Relaxed structures: amorphous SiO2/HfO2 with an oxide layer of 75% Tc and 25% In

Each slab has the added oxide between SiO2 below and HfO2 above. Learned potentials melted, quenched and relaxed it. DFT then relaxed only its middle, for up to 12 steps.

A slab (Hf24In2O120Si24Tc6), relaxed in r2SCAN:
176
Lattice="10.5 0 0 0 10.5 0 0 0 32" pbc="T T F"
O 2.17 0.05 5.441
O 9.89 1.242 5.4
O 4.675 0.869 5.466
O 7.197 1.579 5.643
O 4.207 8.718 5.802
O 5.341 3.475 5.921
Si 0.76 0.581 6.093
Si 3.661 10.243 6.071
Si 5.706 1.906 6.186
O 4.379 6.017 6.18
O 2.787 3.875 6.282
Si 8.631 1.666 6.393
Si 4.265 4.461 6.635
Si 4.683 7.5 6.793
O 0.191 9.733 6.8
O 1.183 1.843 7.018
O 8.65 3.185 6.982
O 0.354 4.46 6.951
O 6.298 7.531 7.054
Si 1.56 3.396 7.23
O 8.454 5.859 7.357
O 8.646 0.603 7.636
Si 9.352 4.511 7.586
O 3.704 10.429 7.696
O 5.608 1.663 7.803
Si 7.62 7.162 7.941
O 8.622 8.437 7.938
Si 9.533 9.768 7.942
O 3.813 7.754 8.148
O 4.452 4.374 8.259
Si 4.726 0.668 8.726
O 2.054 3.38 8.775
O 9.582 4.357 9.182
O 5.704 9.886 9.158
O 10.399 10.053 9.286
Si 3.334 4.234 9.425
O 6.963 7.402 9.466
Si 3.347 7.336 9.657
O 2.953 5.762 9.811
O 3.906 1.176 10.001
O 10.26 6.635 10.139
Si 5.974 8.575 10.113
O 2 8.088 10.191
Si 9.84 5.114 10.572
O 4.607 7.809 10.556
O 8.444 0.31 10.689
O 4.115 3.57 10.689
Si 9.943 10.264 10.804
Si 0.707 7.593 11.045
O 6.139 1.57 11.168
Si 4.576 2.089 11.173
O 0.606 4.48 11.409
O 10.298 8.858 11.535
O 6.52 9.309 11.475
Si 7.113 0.321 11.613
O 8.578 5.166 11.604
O 0.255 0.787 11.825
O 1.104 6.813 12.403
O 4.022 1.877 12.658
Si 0.909 5.249 12.837
O 7.614 0.55 13.125
O 8.303 3.091 13.119
Si 8.545 4.7 13.192
O 2.275 9.94 13.399
Tc 0.767 0.158 13.501
O 2.151 4.785 13.723
O 10.075 4.974 13.736
Si 7.669 1.913 14.037
Si 4.636 1.633 14.148
O 5.112 7.617 14.065
O 4.939 10.458 14.101
O 7.56 5.399 14.227
O 6.106 2.274 14.338
O 10.249 9.575 14.274
O 0.874 1.535 14.501
Tc 5.306 8.965 15.021
O 8.555 1.641 15.326
O 3.624 1.975 15.271
Si 2.153 5.08 15.353
O 1.445 6.52 15.593
O 6.952 9.074 15.62
O 3.579 4.838 16.014
In 10.155 2.61 16.143
O 1.366 3.792 16.096
In 7.839 5.488 16.259
O 4.301 8.832 16.338
O 8.936 7.304 16.57
Hf 0.552 7.713 16.904
Hf 3.18 3.032 16.994
O 9.052 4.075 17.105
O 9.921 9.7 17.341
O 5.242 2.423 17.391
Hf 8.107 8.93 17.392
O 2.287 1.398 17.629
O 6.296 5.452 17.573
O 1.833 8.994 17.569
O 7.15 0.384 17.935
O 10.223 1.886 18.139
Hf 1.016 0.137 18.383
O 0.773 6.453 18.378
O 6.648 8.193 18.487
Tc 6.233 1.7 18.602
O 2.952 4.002 18.756
Hf 9.406 3.427 19.122
Hf 6.03 6.512 19.147
O 7.288 2.934 19.184
O 9.247 7.991 19.205
O 8.49 5.479 19.284
Hf 2.256 5.518 19.652
O 5.248 1.206 19.843
O 4.11 6.498 19.832
O 0.25 4.706 20.002
Tc 9.778 6.534 19.977
O 1.133 10.341 20.327
O 9.349 2.491 20.828
O 0.923 7.002 20.764
O 4.16 9.4 20.908
O 6.701 9.652 20.969
O 6.404 6.498 21.159
O 9.303 9.692 21.346
O 9.098 6.59 21.571
O 2.712 5.309 21.679
Hf 4.386 6.454 22.006
Tc 7.806 9.753 22.221
Hf 0.663 10.047 22.208
O 2.868 7.742 22.576
Tc 4.109 9.705 22.553
O 2.568 0.02 22.693
Hf 9.588 3.068 22.668
O 8.054 4.31 22.701
Hf 1.3 6.483 22.727
O 5.129 0.548 22.864
O 7.715 0.804 22.911
Hf 7.362 6.062 22.922
O 0.036 1.211 23.081
O 0.286 4.651 23.103
O 5.484 5.187 23.101
O 0.311 8.205 23.124
O 5.178 8.229 23.085
O 7.709 8.256 23.141
O 3.936 2.885 24.78
O 9.187 2.879 24.776
O 3.929 6.394 24.784
O 9.181 6.389 24.777
O 3.927 9.892 24.781
O 9.177 9.889 24.774
O 1.214 2.886 24.968
O 6.464 2.887 24.968
O 1.207 6.389 24.975
O 6.456 6.39 24.978
O 1.205 9.89 24.975
O 6.455 9.888 24.977
Hf 0.093 1.139 25.26
Hf 5.343 1.139 25.263
Hf 0.098 4.634 25.259
Hf 5.347 4.636 25.265
Hf 0.092 8.139 25.261
Hf 5.34 8.14 25.269
Hf 2.68 2.887 26.363
Hf 7.931 2.884 26.359
Hf 2.678 6.389 26.366
Hf 7.931 6.387 26.362
Hf 2.676 9.89 26.365
Hf 7.928 9.887 26.361
O 3.971 1.139 26.738
O 9.221 1.134 26.734
O 3.975 4.638 26.733
O 9.226 4.633 26.727
O 3.969 8.144 26.741
O 9.222 8.139 26.732
O 1.529 1.142 26.79
O 6.781 1.14 26.789
O 1.534 4.636 26.788
O 6.787 4.635 26.789
O 1.529 8.139 26.788
O 6.781 8.138 26.791

A slab (Hf24In2O120Si24Tc6), relaxed in r2SCAN:
176
Lattice="10.5 0 0 0 10.5 0 0 0 32" pbc="T T F"
O 2.688 8.373 5.475
O 5.634 8.903 5.514
O 8.114 7.74 5.572
O 8.917 5.226 5.807
O 0.233 7.231 5.796
O 9.83 2.774 6.019
O 2.514 5.866 6.145
O 7.098 3.295 6.223
Si 9.237 6.753 6.235
Si 4.132 8.754 6.177
O 1.936 1.716 6.295
Si 1.753 7.309 6.322
Si 7.04 8.724 6.319
O 4.581 2.198 6.484
Si 8.638 3.799 6.52
O 4.945 4.82 6.465
O 7.721 10.191 6.538
Si 0.407 1.832 6.846
O 3.812 10.216 6.784
O 10.269 0.332 6.891
Si 5.612 3.394 6.888
Si 3.354 1.25 6.996
Si 3.883 5.871 7.04
O 4.424 7.41 7.065
Si 8.854 0.055 7.65
O 6.888 8.104 7.84
O 9.16 6.843 7.858
O 1.863 7.658 7.942
O 8.757 3.938 8.147
O 0.353 2.418 8.385
O 8.46 1.379 8.5
O 5.71 3.415 8.493
O 3.043 1.366 8.564
O 3.432 5.638 8.595
Si 8.254 7.881 8.712
O 9.001 9.326 8.695
Si 9.342 2.672 8.978
Si 2.546 6.866 9.22
O 1.227 6.236 9.963
Si 5.421 3.652 10.078
Si 3.18 1.589 10.16
O 7.965 7.488 10.207
O 3.363 7.686 10.322
O 3.95 3.01 10.395
O 9.42 2.785 10.552
O 5.534 5.231 10.55
O 1.674 1.508 10.796
O 4.026 0.435 10.969
O 6.544 2.92 11.016
Si 0.76 6.043 11.494
Si 8.409 7.426 11.747
O 0.47 4.509 11.824
O 9.889 6.822 11.839
Si 3.26 7.496 11.947
Si 9.88 3.348 11.997
Si 5.802 5.812 12.066
Si 1.178 1.077 12.294
O 1.995 6.584 12.387
O 7.186 6.611 12.377
O 0.294 10.209 12.383
O 4.607 6.802 12.488
O 8.52 8.856 12.53
O 3.03 8.954 12.53
Si 3.756 10.402 12.501
Si 6.936 3.304 12.579
O 8.492 3.829 12.659
O 0.168 2.216 12.846
O 5.937 4.518 13.014
O 2.579 0.881 13.104
Si 9.762 9.519 13.433
O 5.064 10.171 13.374
O 6.709 2.146 13.601
In 6.895 0.202 13.8
O 8.872 0.079 14.297
O 10.467 8.536 14.471
O 8.983 5.358 15.311
O 3.28 2.098 15.404
O 3.83 4.924 15.449
O 1.194 4.181 15.475
O 1.798 6.894 15.744
O 1.729 10.348 15.706
O 9.416 2.159 15.832
O 7.078 0.451 15.979
Tc 2.321 5.244 16.112
Hf 0.818 8.623 16.329
Tc 8.669 0.847 16.532
Tc 2.979 0.851 16.472
O 6.876 3.804 16.573
O 4.336 10.381 16.649
O 6.965 6.744 16.678
Tc 8.578 6.077 16.752
O 4.408 7.41 16.858
O 9.741 9.999 16.875
O 9.703 7.351 17.079
O 4.713 2.488 17.444
Tc 5.784 3.694 17.838
O 2.377 5.029 17.831
O 2.404 1.459 18.001
O 1.895 8.644 18.003
O 6.255 8.94 17.965
O 8.257 1.435 18.121
O 8.692 4.997 18.095
O 5.128 5.282 18.117
Tc 5.52 7.445 18.107
O 6.645 3.313 19.351
O 6.839 6.842 19.455
O 4.374 7.537 19.537
O 1.266 3.159 19.894
O 3.929 3.288 19.948
Hf 2.439 8.747 19.918
O 1.321 10.461 19.932
In 2.478 4.871 20.048
O 9.158 10.234 20.005
O 3.867 10.356 19.985
O 1.776 6.791 20.118
O 9.254 6.876 20.091
O 6.697 10.258 20.085
Hf 7.947 1.441 20.227
Hf 2.526 1.574 20.242
O 8.974 3.314 20.167
Hf 8.084 5.145 20.251
Hf 7.961 8.592 20.387
O 6.376 5.084 21.352
O 6.372 1.759 21.493
Hf 0.018 3.273 21.517
Hf 5.16 3.371 21.51
Hf 0.211 6.794 21.539
Hf 5.124 6.877 21.526
Hf 0.04 10.339 21.522
Hf 5.196 10.324 21.451
O 1.139 8.623 21.615
O 6.437 8.392 21.693
O 1.169 1.572 21.838
O 1.087 4.979 21.758
O 9.095 1.489 21.939
O 3.874 1.586 21.941
O 3.895 5.191 21.885
O 3.883 8.524 21.905
O 9.088 5.133 21.979
O 9.11 8.622 22.009
O 5.004 3.341 23.618
O 10.255 3.334 23.62
O 5.01 6.834 23.618
O 10.259 6.836 23.617
O 5.009 10.332 23.621
O 10.258 10.333 23.62
O 2.479 3.335 23.815
O 7.729 3.335 23.814
O 2.485 6.837 23.809
O 7.734 6.836 23.817
O 2.482 10.335 23.815
O 7.733 10.334 23.811
Hf 3.595 1.585 24.104
Hf 8.847 1.585 24.104
Hf 3.598 5.086 24.102
Hf 8.846 5.085 24.103
Hf 3.602 8.586 24.104
Hf 8.851 8.585 24.105
Hf 1.009 3.334 25.204
Hf 6.259 3.335 25.201
Hf 1.016 6.835 25.199
Hf 6.263 6.835 25.204
Hf 1.013 10.333 25.203
Hf 6.266 10.333 25.202
O 2.159 1.584 25.631
O 4.969 1.591 25.573
O 7.409 1.583 25.627
O 10.218 1.586 25.577
O 2.16 5.085 25.625
O 4.966 5.088 25.578
O 7.408 5.084 25.628
O 10.219 5.088 25.574
O 2.166 8.584 25.627
O 4.974 8.584 25.578
O 7.415 8.586 25.629
O 10.225 8.586 25.577

A slab (Hf24In2O120Si24Tc6), relaxed in r2SCAN:
176
Lattice="10.5 0 0 0 10.5 0 0 0 32" pbc="T T F"
O 8.064 9.692 5.408
O 6.904 7.275 5.649
O 8.141 2.042 5.849
O 1.685 6.778 5.919
O 9.667 7.594 5.924
O 1.143 9.414 5.913
O 4.306 6.373 6.046
Si 8.178 8.204 6.113
O 1.596 1.596 6.227
O 2.412 4.269 6.287
Si 8.206 0.493 6.403
Si 0.683 7.931 6.447
O 10.346 3.455 6.602
Si 2.838 5.842 6.573
Si 5.647 7.048 6.702
Si 0.858 0.258 6.795
O 9.749 0.4 6.917
Si 1.409 3.101 6.86
Si 8.802 3.103 6.926
O 8.108 4.556 7.101
O 5.395 8.51 7.431
O 6.993 0.261 7.498
O 7.948 8.412 7.734
O 6.148 6.028 7.85
O 0.767 7.976 8.077
O 2.857 6.079 8.167
Si 6.639 9.309 8.166
O 8.52 2.298 8.323
O 1.36 10.481 8.318
O 1.627 2.932 8.447
Si 7.375 5.182 8.418
Si 0.899 9.18 9.168
O 8.357 6.087 9.313
O 6.852 3.969 9.352
Si 3.508 5.63 9.592
O 3.581 4.008 9.695
Si 8.002 2.923 9.785
O 6.549 9.419 9.775
Si 2.309 3.017 9.882
O 4.966 6.211 10.024
O 9.999 9.072 9.974
O 2.055 8.901 10.29
O 2.795 1.569 10.403
O 7.33 1.783 10.693
O 8.96 3.95 10.691
Si 8.584 5.565 10.842
O 2.5 6.099 10.762
O 1.275 3.558 11.027
O 9.732 6.593 11.39
Si 9.765 8.255 11.375
Si 6.798 9.112 11.363
Si 5.651 6.373 11.5
O 7.138 5.709 11.621
O 5.775 7.954 11.793
O 8.279 8.664 11.781
Si 3.283 1.309 11.933
O 4.847 1.734 11.937
Si 2.044 8.954 11.926
Si 6.427 1.469 12.008
Si 2.939 6.152 12.333
O 0.451 8.831 12.338
O 2.882 10.293 12.322
O 6.549 10.403 12.289
O 4.525 5.77 12.511
Si 1.502 3.568 12.64
O 2.742 7.712 12.698
O 2.559 2.368 12.934
O 2.052 5.031 13.1
O 7.047 2.421 13.185
O 0.16 3.228 13.481
O 8.509 4.223 14.616
O 1.699 0.011 14.815
O 5.744 4.174 14.832
Tc 7 3.096 14.909
Si 9.837 3.287 14.869
O 1.274 7.824 15.133
O 9.054 1.971 15.384
O 6.368 1.719 15.644
O 3.098 4.508 15.729
O 5.1 8.822 15.731
Tc 1.044 9.332 15.821
O 0.35 3.849 16.033
O 9.837 9.704 16.02
O 9.501 6.751 16.066
Tc 2.023 3.789 16.784
O 7.433 3.67 16.901
O 2.484 2.151 17.005
In 8.963 0.789 17.154
Tc 5.401 9.517 17.218
O 7.045 10.087 17.274
O 1.884 9.392 17.356
O 4.191 0.227 17.518
Tc 9.116 6.758 17.702
O 7.433 6.785 17.775
O 0.3 1.121 18.214
O 2.109 4.594 18.243
O 9.793 5.273 18.328
O 5.817 1.931 18.363
O 9.848 8.216 18.398
O 5.104 8.343 18.43
Tc 6.774 3.334 18.504
O 5.51 4.597 18.484
Hf 2.208 0.586 18.677
O 8.381 1.932 18.748
O 2.868 2.12 19.796
O 7.762 4.01 19.839
O 3.451 10.094 20.112
Hf 9.893 1.338 20.19
O 0.926 10.244 20.176
O 3.593 6.731 20.261
O 8.764 6.783 20.317
O 8.815 10.077 20.272
O 0.341 3.166 20.375
O 0.838 6.775 20.383
O 6.077 6.778 20.393
O 5.954 10.21 20.41
O 5.586 3.128 20.534
In 9.975 5.051 20.546
Hf 4.863 5.152 20.465
Hf 9.956 8.398 20.628
Hf 4.662 1.313 20.732
Hf 4.758 8.412 20.662
O 3.205 4.619 21.522
O 8.418 1.677 21.611
Hf 1.883 3.05 21.759
Hf 2.171 6.57 21.777
Hf 7.415 10.229 21.815
Hf 7.223 3.274 21.891
Hf 7.44 6.717 21.881
Hf 2.101 10.132 21.89
O 8.47 4.867 22.093
O 3.273 8.426 22.071
O 8.524 8.471 22.144
O 0.679 1.328 22.212
O 3.284 1.375 22.172
O 6.001 1.401 22.347
O 0.835 4.897 22.315
O 5.906 5.021 22.264
O 0.724 8.53 22.273
O 6.001 8.464 22.304
O 1.873 3.183 23.954
O 7.129 3.18 23.962
O 1.877 6.679 23.954
O 7.128 6.673 23.959
O 1.873 10.176 23.953
O 7.122 10.183 23.961
O 4.598 3.179 24.147
O 9.843 10.18 24.145
O 9.849 3.183 24.158
O 4.601 6.679 24.155
O 9.85 6.683 24.151
O 4.597 10.182 24.156
Hf 0.459 1.429 24.434
Hf 5.713 1.431 24.445
Hf 0.464 4.934 24.439
Hf 5.715 4.928 24.442
Hf 0.463 8.433 24.436
Hf 5.711 8.431 24.442
Hf 3.125 3.179 25.538
Hf 8.377 3.18 25.549
Hf 3.125 6.678 25.542
Hf 8.378 6.68 25.544
Hf 3.122 10.179 25.541
Hf 8.376 10.179 25.543
O 1.826 1.429 25.907
O 7.079 1.434 25.921
O 1.827 4.935 25.916
O 7.08 4.929 25.92
O 1.83 8.431 25.911
O 7.082 8.429 25.912
O 4.268 1.434 25.966
O 9.521 1.425 25.962
O 4.27 4.925 25.961
O 9.523 4.935 25.967
O 4.271 8.429 25.966
O 9.524 8.432 25.964

A slab (Hf24In2O120Si24Tc6), relaxed in r2SCAN:
176
Lattice="10.5 0 0 0 10.5 0 0 0 32" pbc="T T F"
O 3.106 8.949 5.45
O 0.48 10.253 5.48
O 5.95 8.423 5.602
O 4.925 0.256 5.931
O 8.492 9.428 6.038
Si 4.584 9.181 6.128
O 8.967 1.576 6.18
Si 1.683 9.349 6.174
O 7.892 6.78 6.277
Si 9.61 0.079 6.358
Si 7.364 8.308 6.446
O 0.907 7.991 6.567
O 6.48 2.259 6.694
O 8.209 4.13 6.87
O 10.202 5.732 6.989
Si 5.309 1.259 7.135
Si 8.014 2.541 7.102
Si 8.597 5.654 7.221
O 3.987 2.076 7.504
O 2.145 10.183 7.486
Si 0.682 6.831 7.645
O 4.511 8.769 7.723
O 10.131 0.107 7.915
O 2.105 6.207 8.017
O 7.072 8.589 8.029
O 5.833 0.377 8.398
Si 1.116 0.447 8.479
O 1.533 2.036 8.464
O 8.243 2.182 8.674
Si 3.064 2.583 8.702
Si 5.747 9.278 8.668
O 3.358 4.165 8.769
O 8.265 6.064 8.77
O 0.012 7.313 9.05
Si 2.675 5.5 9.337
Si 9.165 6.817 9.906
O 3.655 1.904 10.05
O 1.174 10.436 9.988
O 3.751 6.519 10.086
O 5.354 8.672 10.087
Si 8.485 1.857 10.204
O 8.916 0.312 10.549
O 1.671 5.045 10.509
O 9.586 2.971 10.637
O 8.469 8.141 10.576
Si 4.156 7.899 10.861
O 7.099 2.129 10.998
O 2.851 8.826 11.012
O 9.389 5.662 11.071
Si 8.247 9.549 11.381
Si 1.836 10.016 11.392
Si 3.562 1.927 11.658
Si 9.617 4.178 11.722
O 6.74 10.131 11.687
Si 1.965 4.551 12.042
O 2.522 0.79 12.1
O 3.068 3.387 12.126
Si 6.487 1.175 12.159
O 4.944 1.513 12.353
O 4.785 7.753 12.366
O 0.517 4.071 12.519
O 0.756 9.56 12.477
O 8.617 3.68 12.914
O 8.809 9.363 12.884
O 5.786 4.325 13.015
O 2.408 5.78 12.972
O 9.899 1.229 13.349
O 7.292 1.5 13.541
Si 10.117 10.091 13.503
Si 8.708 2.268 13.712
O 7.433 6.41 13.683
O 2.619 7.949 13.879
Si 4.247 7.906 13.882
Tc 6.185 5.429 14.218
O 0.004 6.646 14.16
Tc 1.614 6.506 14.582
O 4.7 6.464 14.594
O 4.602 9.068 14.931
O 10.381 9.727 15.031
O 8.929 2.692 15.291
O 1.832 5.064 15.399
O 6.625 4.625 15.639
O 1.677 7.614 16.127
O 3.316 2.72 16.179
O 6.574 1.827 16.437
In 10.128 8.388 16.497
In 3.386 8.918 16.597
O 8.892 6.819 16.731
Tc 8.192 2.024 16.81
O 2.284 0.266 16.994
O 8.91 0.511 17.113
O 0.775 2.572 17.182
O 5.117 7.301 17.195
Tc 2.343 1.985 17.317
O 5.036 10.384 17.465
O 8.404 3.122 18.091
O 4.052 5.043 18.183
O 6.846 5.579 18.41
O 7.054 8.827 18.426
Tc 5.231 6.205 18.481
Hf 8.966 6.25 18.589
O 10.327 8.064 18.581
O 3.183 8.542 18.591
Tc 6.087 10.149 18.777
O 7.014 1.036 18.923
O 2.944 2.366 18.942
O 10.296 4.878 18.879
O 5.033 7.185 19.966
O 8.592 7.34 20.291
O 5.062 9.978 20.294
Hf 10.093 8.747 20.426
O 8.706 10.09 20.408
O 5.214 2.199 20.524
Hf 10.245 3.714 20.5
O 8.327 4.834 20.513
Hf 3.362 8.728 20.474
O 1.753 4.594 20.577
O 5.125 4.681 20.561
O 1.55 9.624 20.572
Hf 3.448 3.385 20.776
O 8.701 2.365 20.919
O 0.875 2.061 20.954
Hf 6.87 3.363 21.001
O 3.18 7.125 21.703
O 0.059 7.239 21.844
Hf 1.614 0.606 22.004
Hf 8.418 0.651 22.026
Hf 5.099 6.092 22.029
Hf 8.444 6.221 21.983
Hf 5.136 0.8 22.064
O 3.288 1.914 22.114
Hf 1.566 5.897 22.074
O 6.713 7.158 22.195
O 10.294 4.664 22.39
O 3.439 9.905 22.376
O 6.774 2.002 22.455
O 3.384 4.67 22.533
O 6.787 4.679 22.542
O 6.765 10.027 22.503
O 10.283 10.187 22.5
O 1.563 0.618 24.145
O 5.064 0.617 24.149
O 8.564 0.619 24.148
O 1.565 5.87 24.154
O 5.064 5.865 24.152
O 8.568 5.87 24.151
O 1.568 3.342 24.344
O 5.066 3.339 24.345
O 8.567 3.342 24.349
O 1.567 8.59 24.347
O 5.067 8.589 24.343
O 8.566 8.59 24.345
Hf 3.317 4.456 24.634
Hf 6.817 4.454 24.633
Hf 10.317 4.457 24.636
Hf 3.318 9.703 24.629
Hf 6.818 9.705 24.632
Hf 10.316 9.705 24.63
Hf 1.567 1.867 25.731
Hf 5.066 1.867 25.735
Hf 8.566 1.867 25.735
Hf 1.565 7.119 25.739
Hf 5.066 7.118 25.735
Hf 8.566 7.119 25.736
O 3.316 0.571 26.099
O 6.817 0.571 26.106
O 10.316 0.572 26.102
O 3.318 5.822 26.107
O 6.817 5.822 26.105
O 10.315 5.823 26.11
O 3.316 3.013 26.159
O 6.815 3.012 26.16
O 10.319 3.012 26.159
O 3.317 8.264 26.159
O 6.815 8.264 26.16
O 10.316 8.266 26.158

A slab (Hf24In2O120Si24Tc6), relaxed in r2SCAN:
176
Lattice="10.5 0 0 0 10.5 0 0 0 32" pbc="T T F"
O 5.563 3.87 5.428
O 8.309 4.967 5.442
O 2.836 3.386 5.663
O 0.028 6.51 5.702
O 0.514 9.245 5.818
O 0.252 3.848 5.926
O 1.137 1.319 6.12
Si 7.028 4.199 6.13
Si 9.777 5.136 6.164
O 6.629 0.207 6.323
O 9.182 0.542 6.342
O 7.637 2.713 6.338
Si 4.324 3.213 6.304
O 4.456 1.588 6.433
Si 1.472 2.885 6.399
Si 0.607 7.782 6.532
O 4.326 9.26 6.482
Si 0.201 0.11 6.653
Si 7.81 1.194 6.838
Si 5.103 0.162 6.875
O 2.194 7.564 6.85
O 6.644 5.121 7.425
Si 3.623 8.075 7.421
O 4.559 6.758 7.634
O 4.365 4.037 7.727
O 9.522 5.233 7.752
O 10.154 7.907 7.855
O 1.792 2.909 7.991
Si 5.218 5.362 8.193
O 0.399 10.289 8.274
O 7.838 1.337 8.44
O 5.194 0.178 8.482
O 3.38 8.829 8.846
Si 10.381 8.952 9.088
Si 9.173 4.732 9.278
Si 1.504 3.561 9.439
Si 4.551 9.693 9.62
O 8.079 3.567 9.654
O 10.468 3.867 9.666
O 8.95 9.247 9.729
O 5.38 5.373 9.786
Si 7.684 2.004 9.884
O 2.229 4.963 9.962
O 8.863 6.052 10.123
O 1.009 8.539 10.139
O 5.65 8.609 10.156
O 6.131 2.147 10.36
O 1.836 2.357 10.461
O 4.123 0.007 10.98
O 8.482 0.994 10.968
Si 8.761 9.873 11.199
Si 5.333 5.488 11.397
Si 2.235 5.513 11.527
Si 6.195 8.3 11.657
Si 0.911 8.41 11.74
Si 5.445 2.564 11.767
O 3.801 5.836 11.848
O 3.847 2.651 11.945
O 6.265 6.713 11.909
O 1.306 6.811 11.949
O 7.543 9.13 11.911
Si 2.239 2.673 11.982
O 5.897 4.106 12.081
O 10.032 9.284 12.085
O 1.78 4.191 12.405
Si 4.719 0.017 12.54
O 1.96 9.279 12.602
O 5.798 1.25 12.687
O 5.233 9 12.77
O 1.559 1.539 12.926
Si 2.057 0.103 13.543
O 3.648 0.286 13.716
O 8.126 8.125 14.607
O 8.806 5.072 14.726
O 9.486 2.319 14.931
O 1.304 10.336 14.938
O 6.598 10.328 14.964
Tc 8.585 3.676 15.61
O 6.952 3.306 15.68
Tc 7.579 9.224 15.737
In 0.059 0.869 16.032
O 4.601 5.103 16.288
O 8.918 10.15 16.451
O 6.593 8.405 16.944
O 2.889 1.412 17.033
O 2.076 5.884 16.974
O 9.214 3.861 17.244
O 5.631 1.405 17.542
Tc 3.654 5.727 17.517
O 9.278 7.47 17.456
O 0.51 1.871 17.781
O 4.301 7.251 18.085
Tc 2.33 0.725 18.445
O 1.069 10.035 18.45
Tc 6.549 1.213 18.919
O 7.783 2.408 18.902
O 3.727 4.646 18.917
In 6.199 7.875 18.941
O 7.259 10.18 18.889
O 3.806 10.311 18.878
O 10.318 5.331 19.016
Tc 9.796 7.094 19.002
O 0.891 7.627 19
Hf 10.057 3.032 19.056
O 7.71 6.522 19.272
O 1.234 3.428 20.223
O 9.462 8.745 20.19
O 2.243 1.109 20.403
O 5.518 1.327 20.41
O 9.757 1.403 20.4
O 5.439 9.004 20.504
O 9.071 3.902 20.706
O 5.799 3.962 20.745
O 5.612 6.466 20.701
O 2.202 6.116 20.843
O 2.19 9.119 20.816
Hf 0.39 10.153 20.815
Hf 4.049 5.148 20.962
Hf 7.411 5.22 20.988
O 9.362 6.396 20.977
Hf 3.917 10.196 21.028
Hf 0.436 5.085 21.186
Hf 2 2.407 22.097
O 3.663 3.572 22.1
Hf 9.094 2.399 22.211
Hf 5.809 2.496 22.233
Hf 2.19 7.664 22.269
Hf 5.729 7.852 22.266
Hf 9.08 7.9 22.304
O 0.329 8.903 22.418
O 7.423 8.891 22.369
O 7.469 3.688 22.533
O 0.482 0.986 22.571
O 3.958 1.088 22.571
O 7.417 1.214 22.584
O 0.405 3.604 22.597
O 3.952 8.86 22.573
O 3.968 6.323 22.683
O 7.387 6.361 22.654
O 0.549 6.371 22.782
O 2.182 2.231 24.326
O 5.687 2.229 24.325
O 9.185 2.233 24.326
O 2.191 7.482 24.339
O 5.69 7.481 24.339
O 9.193 7.486 24.345
O 2.186 4.955 24.53
O 5.689 4.954 24.528
O 9.188 4.958 24.534
O 2.191 10.202 24.523
O 5.689 10.2 24.524
O 9.19 10.205 24.532
Hf 0.44 0.82 24.808
Hf 3.94 0.818 24.805
Hf 7.438 0.818 24.809
Hf 0.439 6.073 24.827
Hf 3.938 6.07 24.819
Hf 7.438 6.072 24.825
Hf 2.185 3.48 25.914
Hf 5.687 3.48 25.913
Hf 9.186 3.48 25.915
Hf 2.192 8.735 25.921
Hf 5.689 8.734 25.922
Hf 9.192 8.737 25.928
O 0.434 2.185 26.283
O 3.937 2.187 26.277
O 7.435 2.185 26.282
O 0.436 4.627 26.348
O 3.937 4.628 26.343
O 7.435 4.627 26.347
O 0.447 7.439 26.302
O 3.942 7.438 26.294
O 7.44 7.439 26.299
O 0.444 9.883 26.341
O 3.94 9.883 26.342
O 7.438 9.882 26.343
